Relaxed crystal structures

Sr11InSb9 (Iba2), relaxed in r2SCAN+rVV10:
{"group": "Iba2", "cell": {"a": 12.423, "b": 13.13, "c": 17.573}, "sites": [["Sr", "4a", 0, 0, 0], ["Sr", "8c", 0.0734, 0.2777, 0.0219], ["Sr", "8c", 0.0902, 0.2727, 0.3381], ["Sr", "8c", 0.1589, 0.1739, 0.6797], ["Sr", "8c", 0.1835, 0.4464, 0.5514], ["Sr", "8c", 0.1855, 0.442, 0.8098], ["In", "4a", 0, 0, 0.2862], ["Sb", "4b", 0, 0.5, 0.4286], ["Sb", "8c", 0.0339, 0.396, 0.1828], ["Sb", "8c", 0.1291, 0.1164, 0.1767], ["Sb", "8c", 0.1464, 0.1385, 0.8684], ["Sb", "8c", 0.1766, 0.1782, 0.4974]]}

Sr3SbAs (Pnma), relaxed in r2SCAN+rVV10:
{"group": "Pnma", "cell": {"a": 8.425, "b": 11.253, "c": 7.894}, "sites": [["Sb", "4c", 0.0755, 0.25, 0.9763], ["As", "4b", 0, 0, 0.5], ["Sr", "4c", 0.4408, 0.25, 0.1292], ["Sr", "8d", 0.308, 0.0638, 0.6881]]}
